Relaxed surfaces of SnGaTaO6 (P42nm)

Miller indices refer to the conventional cell with roughly a = 4.7 Å, c = 9.2 Å. A slab's termination, or an adsorbate's site, needn't be the most stable one. Unless it was free, the lattice is the bulk crystal's, which may come from another functional.

A (110) slab (6 Ga, 36 O, 6 Sn and 6 Ta atoms), relaxed in r2SCAN:
54
Lattice="6.6177 0 0 0 9.2412 0 0 0 24.1617" pbc="T T F"
O 0 2.997 7.472
O 0 6.167 7.474
O 0 9.234 7.521
Ta 0 1.501 8.574
O 2.065 1.584 8.592
O 4.553 1.584 8.592
O 2.112 4.602 8.644
O 4.506 4.602 8.644
Ga 0 7.644 8.563
O 2.068 7.632 8.575
O 4.55 7.632 8.575
Sn 0 4.628 8.678
Sn 3.309 0.008 8.806
Ga 3.309 3.05 8.883
Ta 3.309 6.123 8.919
O 0 0.001 10.053
O 0 3.051 10.097
O 0 6.197 10.111
O 3.309 3.01 10.763
O 3.309 6.196 10.769
O 3.309 9.234 10.808
Sn 0 0.018 12.081
Ta 3.309 1.512 12.081
O 1.353 1.589 12.081
O 5.264 1.589 12.081
Ga 0 3.072 12.081
Sn 3.309 4.575 12.081
O 1.303 4.65 12.081
O 5.314 4.65 12.081
Ta 0 6.173 12.081
O 1.371 7.626 12.081
O 5.246 7.626 12.081
Ga 3.309 7.739 12.081
O 3.309 3.01 13.399
O 3.309 6.196 13.392
O 3.309 9.234 13.354
O 0 0.001 14.108
O 0 3.051 14.065
O 0 6.197 14.051
Ta 3.309 6.123 15.243
Ga 3.309 3.05 15.278
Sn 3.309 0.008 15.356
Sn 0 4.628 15.484
O 2.112 4.602 15.518
O 4.506 4.602 15.518
Ta 0 1.501 15.588
O 2.065 1.584 15.57
O 4.553 1.584 15.57
Ga 0 7.644 15.598
O 2.068 7.632 15.586
O 4.55 7.632 15.586
O 0 9.234 16.641
O 0 2.997 16.689
O 0 6.167 16.687

A (110) slab with H added as an adsorbate (6 Ga, 1 H, 36 O, 6 Sn and 6 Ta atoms, net moment 1 μB), relaxed in r2SCAN with the first 33 atoms held:
55
Lattice="6.6177 0 0 0 9.2412 0 0 0 24.1617" pbc="T T F"
O 0 2.997 6.222
O 0 6.167 6.224
O 0 9.234 6.271
Ta 0 1.501 7.324
O 2.065 1.584 7.342
O 4.553 1.584 7.342
Ga 0 7.644 7.313
O 2.068 7.632 7.325
O 4.55 7.632 7.325
Sn 0 4.628 7.428
O 2.112 4.602 7.394
O 4.506 4.602 7.394
Sn 3.309 0.008 7.556
Ga 3.309 3.05 7.633
Ta 3.309 6.123 7.669
O 0 0.001 8.803
O 0 3.051 8.847
O 0 6.197 8.861
O 3.309 3.01 9.513
O 3.309 6.196 9.519
O 3.309 9.234 9.558
Sn 0 0.018 10.831
Ta 3.309 1.512 10.831
O 1.353 1.589 10.831
O 5.264 1.589 10.831
Ga 0 3.072 10.831
Sn 3.309 4.575 10.831
O 1.303 4.65 10.831
O 5.314 4.65 10.831
Ta 0 6.173 10.831
O 1.371 7.626 10.831
O 5.246 7.626 10.831
Ga 3.309 7.739 10.831
O 3.312 0.02 12.147
O 3.311 3.034 12.128
O 3.317 6.204 12.086
O 6.61 3.046 12.786
O 6.615 6.194 12.854
O 6.605 9.23 12.856
Ta 3.286 6.173 13.94
Ga 3.304 3.102 14.011
Sn 6.608 4.587 14.157
Ga 6.612 7.73 14.172
Sn 3.307 0.072 14.264
Ta 6.613 1.547 14.348
O 2.017 1.7 14.255
O 4.59 1.704 14.255
O 2.083 4.619 14.263
O 4.515 4.629 14.309
O 1.991 7.532 14.253
O 4.608 7.496 14.324
O 6.604 9.239 15.358
O 6.611 3.053 15.465
O 0.079 6.194 15.478
H 6.034 6.193 16.174

A (110) slab (6 Ga, 36 O, 6 Sn and 6 Ta atoms), relaxed in HSE06+D4 with the first 33 atoms held:
54
Lattice="6.6177 0 0 0 9.2412 0 0 0 24.1617" pbc="T T F"
O 0 2.997 6.222
O 0 6.167 6.224
O 0 9.234 6.271
Ta 0 1.501 7.324
O 2.065 1.584 7.342
O 4.553 1.584 7.342
Ga 0 7.644 7.313
O 2.068 7.632 7.325
O 4.55 7.632 7.325
Sn 0 4.628 7.428
O 2.112 4.602 7.394
O 4.506 4.602 7.394
Sn 3.309 0.008 7.556
Ga 3.309 3.05 7.633
Ta 3.309 6.123 7.669
O 0 0.001 8.803
O 0 3.051 8.847
O 0 6.197 8.861
O 3.309 3.01 9.513
O 3.309 6.196 9.519
O 3.309 9.234 9.558
Sn 0 0.018 10.831
Ta 3.309 1.512 10.831
O 1.353 1.589 10.831
O 5.264 1.589 10.831
Ga 0 3.072 10.831
Sn 3.309 4.575 10.831
O 1.303 4.65 10.831
O 5.314 4.65 10.831
Ta 0 6.173 10.831
O 1.371 7.626 10.831
O 5.246 7.626 10.831
Ga 3.309 7.739 10.831
O 3.309 3.011 12.133
O 3.309 6.191 12.133
O 3.309 9.236 12.09
O 0 0.003 12.843
O 0 3.052 12.804
O 0 6.195 12.787
Ga 3.309 3.048 14.005
Ta 3.309 6.122 13.975
Sn 3.309 0.006 14.078
Sn 0 4.624 14.208
O 2.114 4.605 14.239
O 4.504 4.605 14.239
Ta 0 1.499 14.31
O 2.067 1.575 14.29
O 4.55 1.575 14.29
Ga 0 7.644 14.324
O 2.077 7.635 14.308
O 4.54 7.635 14.308
O 0 2.995 15.403
O 0 6.162 15.4
O 0 9.237 15.361

A (110) slab with H added as an adsorbate (6 Ga, 1 H, 36 O, 6 Sn and 6 Ta atoms, net moment 1 μB), relaxed in HSE06+D4 with the first 33 atoms held:
55
Lattice="6.6177 0 0 0 9.2412 0 0 0 24.1617" pbc="T T F"
O 0 2.997 6.222
O 0 6.167 6.224
O 0 9.234 6.271
Ta 0 1.501 7.324
O 2.065 1.584 7.342
O 4.553 1.584 7.342
Ga 0 7.644 7.313
O 2.068 7.632 7.325
O 4.55 7.632 7.325
Sn 0 4.628 7.428
O 2.112 4.602 7.394
O 4.506 4.602 7.394
Sn 3.309 0.008 7.556
Ga 3.309 3.05 7.633
Ta 3.309 6.123 7.669
O 0 0.001 8.803
O 0 3.051 8.847
O 0 6.197 8.861
O 3.309 3.01 9.513
O 3.309 6.196 9.519
O 3.309 9.234 9.558
Sn 0 0.018 10.831
Ta 3.309 1.512 10.831
O 1.353 1.589 10.831
O 5.264 1.589 10.831
Ga 0 3.072 10.831
Sn 3.309 4.575 10.831
O 1.303 4.65 10.831
O 5.314 4.65 10.831
Ta 0 6.173 10.831
O 1.371 7.626 10.831
O 5.246 7.626 10.831
Ga 3.309 7.739 10.831
O 3.311 0.021 12.132
O 3.31 3.034 12.111
O 3.317 6.2 12.076
O 6.609 3.045 12.774
O 6.615 6.189 12.836
O 6.605 9.232 12.839
Ta 3.286 6.174 13.924
Ga 3.304 3.103 13.986
Sn 6.608 4.584 14.127
Ga 6.613 7.732 14.143
Sn 3.304 0.077 14.227
O 2.016 1.696 14.225
O 4.589 1.699 14.226
O 2.082 4.621 14.23
O 1.995 7.528 14.224
Ta 6.611 1.548 14.32
O 4.514 4.629 14.275
O 4.605 7.492 14.291
O 6.604 0.002 15.323
O 6.609 3.051 15.428
O 0.074 6.19 15.438
H 6.042 6.205 16.141
